Relaxed structures: P63/mmc Mo2GaC(0001) on P63/mmc Ru(0001)

7 cells of Mo2GaC(0001) on 9 of Ru(0001), with [41-50] along [11-20]; the film is strained by +0.5% and +0.5% in the plane and −0.6% along its normal. The learned potential PET-MAD placed the film on the substrate, for up to three pairs of terminations. DFT then relaxed up to 6 Å on each side of the interface, with the rest of the substrate held and the rest of the film rigid, and the same atoms of each slab alone.

The interface (14 C, 14 Ga, 28 Mo and 54 Ru atoms), relaxed in r2SCAN+rVV10:
110
Lattice="8.0975 0 0 -4.0488 7.0126 0 0 0 38.4" pbc="T T F"
Ru 0.001 1.557 7.32
Ru 2.7 1.557 7.32
Ru 5.399 1.557 7.32
Ru -1.349 3.895 7.32
Ru 1.35 3.895 7.32
Ru 4.05 3.895 7.32
Ru -2.698 6.232 7.32
Ru 0.001 6.232 7.32
Ru 2.7 6.232 7.32
Ru 1.35 0.779 9.372
Ru 4.049 0.779 9.372
Ru 6.748 0.779 9.372
Ru 0 3.117 9.372
Ru 2.699 3.117 9.372
Ru 5.399 3.117 9.372
Ru -1.349 5.455 9.372
Ru 1.35 5.455 9.372
Ru 4.049 5.455 9.372
Ru -0.001 1.557 11.523
Ru 2.699 1.557 11.523
Ru 5.398 1.557 11.523
Ru -1.35 3.895 11.523
Ru 1.349 3.895 11.523
Ru 4.048 3.895 11.523
Ru -2.7 6.232 11.523
Ru -0.001 6.232 11.523
Ru 2.699 6.232 11.523
Ru 1.374 0.773 13.657
Ru 4.074 0.757 13.672
Ru 6.766 0.769 13.681
Ru 0.02 3.104 13.687
Ru 2.721 3.11 13.676
Ru 5.41 3.101 13.694
Ru -1.334 5.431 13.666
Ru 1.368 5.431 13.68
Ru 4.06 5.442 13.672
Ru -2.702 6.231 15.741
Ru 5.4 1.544 15.807
Ru 0.018 1.556 15.782
Ru 2.744 1.561 15.762
Ru -1.343 3.873 15.799
Ru 1.376 3.881 15.797
Ru 4.051 3.91 15.8
Ru 0.008 6.19 15.774
Ru 2.678 6.231 15.788
Ru 1.394 0.767 17.786
Ru -1.428 5.419 17.849
Ru 4.067 0.734 17.873
Ru 6.772 0.835 17.917
Ru 0.009 3.088 17.92
Ru 2.779 3.066 17.931
Ru 5.415 3.075 17.931
Ru 1.338 5.428 17.949
Ru 4.056 5.532 17.903
Mo 0.938 0.648 20.211
Mo 3.962 1.731 20.202
Mo -1.31 2.621 20.225
Mo 1.589 3.67 20.163
Mo 4.516 4.575 20.171
Mo -0.634 5.617 20.195
Mo 2.155 6.612 20.16
C 2.178 1.96 21.281
C 2.772 4.966 21.323
C -2.45 5.975 21.274
C 0.447 7.003 21.34
C 7.354 0.974 21.386
C -0.143 3.971 21.376
C 5.088 2.965 21.451
Mo 2.745 0.305 22.462
Mo 5.631 1.273 22.549
Mo 0.462 2.303 22.518
Mo 3.305 3.321 22.525
Mo -1.857 4.334 22.516
Mo 1.032 5.312 22.54
Mo 3.899 6.297 22.511
Ga 1.03 0.626 24.609
Ga 3.922 1.628 24.609
Ga -1.284 2.63 24.609
Ga 1.608 3.631 24.609
Ga 4.5 4.633 24.609
Ga -0.705 5.635 24.609
Ga 2.187 6.637 24.609
Mo 2.763 0.295 26.693
Mo 5.655 1.297 26.693
Mo 0.449 2.298 26.693
Mo 3.341 3.3 26.693
Mo -1.864 4.302 26.693
Mo 1.028 5.304 26.693
Mo 3.92 6.306 26.693
C 7.388 0.961 27.866
C 2.183 1.963 27.866
C 5.075 2.965 27.866
C -0.131 3.967 27.866
C 2.761 4.969 27.866
C -2.444 5.97 27.866
C 0.448 6.972 27.866
Mo 1.026 0.629 29.02
Mo 3.918 1.631 29.02
Mo -1.287 2.633 29.02
Mo 1.605 3.635 29.02
Mo 4.497 4.637 29.02
Mo -0.709 5.638 29.02
Mo 2.183 6.64 29.02
Ga 2.766 0.302 31.102
Ga 5.658 1.303 31.102
Ga 0.452 2.305 31.102
Ga 3.344 3.307 31.102
Ga -1.861 4.309 31.102
Ga 1.031 5.311 31.102
Ga 3.922 6.312 31.102

The strained slab of P63/mmc Mo2GaC(0001) alone (14 C, 14 Ga and 28 Mo atoms), relaxed in r2SCAN+rVV10:
56
Lattice="8.0975 0 0 -4.0488 7.0126 0 0 0 24" pbc="T T F"
Mo 1.027 0.619 6.585
Mo 3.919 1.621 6.585
Mo -1.287 2.622 6.585
Mo 1.605 3.624 6.585
Mo 4.497 4.626 6.585
Mo -0.708 5.628 6.585
Mo 2.183 6.63 6.585
C 7.382 0.955 7.668
C 2.176 1.957 7.668
C 5.068 2.959 7.668
C -0.137 3.961 7.668
C 2.755 4.962 7.668
C -2.451 5.964 7.668
C 0.441 6.966 7.668
Mo 2.738 0.288 8.857
Mo 5.63 1.29 8.857
Mo 0.424 2.291 8.857
Mo 3.316 3.293 8.857
Mo -1.89 4.295 8.857
Mo 1.002 5.297 8.857
Mo 3.894 6.299 8.857
Ga 1.022 0.615 10.943
Ga 3.914 1.617 10.943
Ga -1.291 2.619 10.943
Ga 1.601 3.62 10.943
Ga 4.493 4.622 10.943
Ga -0.713 5.624 10.943
Ga 2.179 6.626 10.943
Mo 2.756 0.284 13.027
Mo 5.648 1.285 13.027
Mo 0.442 2.287 13.027
Mo 3.334 3.289 13.027
Mo -1.872 4.291 13.027
Mo 1.02 5.293 13.027
Mo 3.912 6.295 13.027
C 7.381 0.95 14.201
C 2.176 1.952 14.201
C 5.068 2.954 14.201
C -0.138 3.956 14.201
C 2.754 4.957 14.201
C -2.451 5.959 14.201
C 0.441 6.961 14.201
Mo 1.019 0.618 15.355
Mo 3.911 1.62 15.355
Mo -1.294 2.622 15.355
Mo 1.598 3.624 15.355
Mo 4.49 4.626 15.355
Mo -0.716 5.627 15.355
Mo 2.176 6.629 15.355
Ga 2.759 0.29 17.436
Ga 5.651 1.292 17.436
Ga 0.445 2.294 17.436
Ga 3.337 3.296 17.436
Ga -1.869 4.298 17.436
Ga 1.023 5.299 17.436
Ga 3.915 6.301 17.436
